Relaxed point defects in LaRu2Si2 (I4/mmm)

Each is one defect in a periodic cell, named by the atoms that it adds and removes. Nearby atoms may have rearranged, and its site needn't be the most stable one. Unless it was free, the lattice is the bulk crystal's, which may come from another functional.

One La vacancy (La9Ru20Si20), relaxed in r2SCAN:
49
Lattice="-8.4561 4.228 0 -6.3421 -6.3421 -5.0008 -4.228 0 10.0017" pbc="T T T"
Si -8.452 -4.235 -3.604
Ru -10.57 -4.229 -2.517
Ru -6.343 -4.249 -2.522
Ru -12.707 -2.115 -2.521
Ru -8.463 -2.116 -2.508
Ru -10.581 0.009 -2.498
Si -14.799 -2.116 -1.434
Si -10.595 -2.117 -1.442
Si -6.341 -2.138 -1.446
Si -10.565 2.118 -1.39
La -8.465 -4.23 -0.006
La -12.692 -0.02 -0.004
La -8.462 -0.008 -0.005
La -4.22 -0.008 -0.005
Si -14.818 -2.113 1.439
Si -10.576 -2.136 1.446
Si -6.339 -2.117 1.415
Si -10.566 2.117 1.394
Si -6.346 2.118 1.392
Ru -10.57 -4.247 2.524
Ru -16.931 -2.113 2.514
Ru -12.694 -2.118 2.515
Ru -8.451 -2.116 2.502
Ru -4.222 -2.119 2.495
Ru -14.805 0.005 2.506
Ru -10.575 0.002 2.499
Ru -6.333 0.004 2.486
Ru -2.095 -0.001 2.487
Ru -8.456 2.133 2.476
Si -12.681 -4.232 3.609
Si -8.46 -4.231 3.606
Si -12.687 0.003 3.586
Si -8.45 0.022 3.555
Si -4.208 -0.001 3.561
La -14.806 -2.106 5.005
La -10.564 -2.106 5.006
La -6.334 -2.094 5.005
La -10.561 2.116 5.007
La -6.342 2.114 5.001
Si -8.461 -4.232 6.39
Si -12.685 0.024 6.447
Si -8.431 0.003 6.442
Si -4.227 0.002 6.435
Ru -8.445 -2.123 7.499
Ru -10.563 0.002 7.509
Ru -6.319 0.001 7.522
Ru -12.683 2.135 7.523
Ru -8.457 2.115 7.518
Si -10.574 2.121 8.605

One Ru vacancy (La10Ru19Si20), relaxed in r2SCAN:
49
Lattice="-8.4561 4.228 0 -6.3421 -6.3421 -5.0008 -4.228 0 10.0017" pbc="T T T"
La -6.342 -6.321 -4.964
Si -8.394 -4.231 -3.469
Ru -10.552 -4.238 -2.49
Ru -12.665 -2.135 -2.501
Ru -8.477 -2.094 -2.5
Ru -10.588 0.008 -2.49
Si -6.344 -2.171 -1.534
Si -14.801 -2.056 -1.544
Si -10.571 -2.114 -1.383
Si -10.55 2.125 -1.387
La -8.434 -4.233 -0.025
La -12.718 -0.001 -0.033
La -8.442 -0.004 -0.005
La -4.232 0.001 -0.003
Si -14.798 -2.098 1.449
Si -10.574 -2.106 1.4
Si -6.35 -2.134 1.435
Si -10.581 2.089 1.392
Si -6.326 2.095 1.405
Ru -10.572 -4.224 2.471
Ru -16.918 -2.112 2.505
Ru -12.68 -2.106 2.508
Ru -8.464 -2.118 2.502
Ru -4.237 -2.128 2.497
Ru -14.805 -0.001 2.539
Ru -10.572 -0.002 2.5
Ru -6.346 -0.008 2.501
Ru -2.136 -0.028 2.496
Ru -8.454 2.122 2.489
Si -12.665 -4.221 3.577
Si -8.485 -4.229 3.581
Si -12.675 0.001 3.607
Si -8.463 0 3.581
Si -4.244 -0.02 3.602
La -14.799 -2.114 5.012
La -10.569 -2.132 5.042
La -6.354 -2.12 5.006
La -10.556 2.118 4.994
La -6.355 2.118 4.997
Si -12.696 0.019 6.406
Si -8.442 0.019 6.413
Si -4.227 -0.003 6.403
Si -8.518 -4.226 6.535
Ru -8.435 -2.092 7.509
Ru -10.569 -0.007 7.494
Ru -6.33 0.007 7.51
Ru -12.682 2.116 7.506
Ru -8.451 2.121 7.51
Si -10.571 2.113 8.589

One Si vacancy (La10Ru20Si19), relaxed in r2SCAN:
49
Lattice="-8.4561 4.228 0 -6.3421 -6.3421 -5.0008 -4.228 0 10.0017" pbc="T T T"
La -14.795 -2.114 -4.96
Si -8.444 -4.238 -3.52
Ru -10.57 -4.234 -2.462
Ru -6.335 -4.248 -2.465
Ru -12.709 -2.11 -2.475
Ru -8.464 -2.104 -2.474
Ru -10.556 0.01 -2.475
Si -10.582 -2.108 -1.406
Si -6.345 -2.113 -1.405
Si -10.556 2.126 -1.402
La -8.42 -4.265 -0.04
La -12.727 -4.195 -0.043
La -12.721 -0.038 -0.035
La -8.455 0.022 0.054
La -4.203 -0.002 0.059
Si -10.571 -2.126 1.411
Si -6.351 -2.123 1.423
Si -10.575 2.099 1.454
Si -6.354 2.11 1.48
Si -14.801 -2.122 1.565
Ru -10.573 -4.234 2.498
Ru -16.924 -2.12 2.542
Ru -12.676 -2.121 2.54
Ru -8.464 -2.122 2.508
Ru -4.239 -2.133 2.514
Ru -14.803 0 2.544
Ru -10.587 -0.019 2.513
Ru -6.338 -0.017 2.53
Ru -2.077 -0.019 2.527
Ru -8.47 2.133 2.525
Si -12.669 -4.239 3.61
Si -8.474 -4.227 3.603
Si -12.683 -0.007 3.622
Si -8.471 -0.003 3.579
Si -4.209 -0.018 3.588
La -6.347 -2.115 5.016
La -10.531 2.14 4.96
La -14.827 -2.12 5.071
La -10.571 -2.145 5.056
Si -12.672 0.009 6.423
Si -8.46 0.004 6.435
Si -4.229 -0.001 6.416
Si -8.458 -4.221 6.48
Ru -8.449 -2.1 7.537
Ru -10.57 0.003 7.522
Ru -6.339 0.004 7.506
Ru -12.675 2.119 7.511
Ru -8.455 2.103 7.557
Si -10.577 2.105 8.621
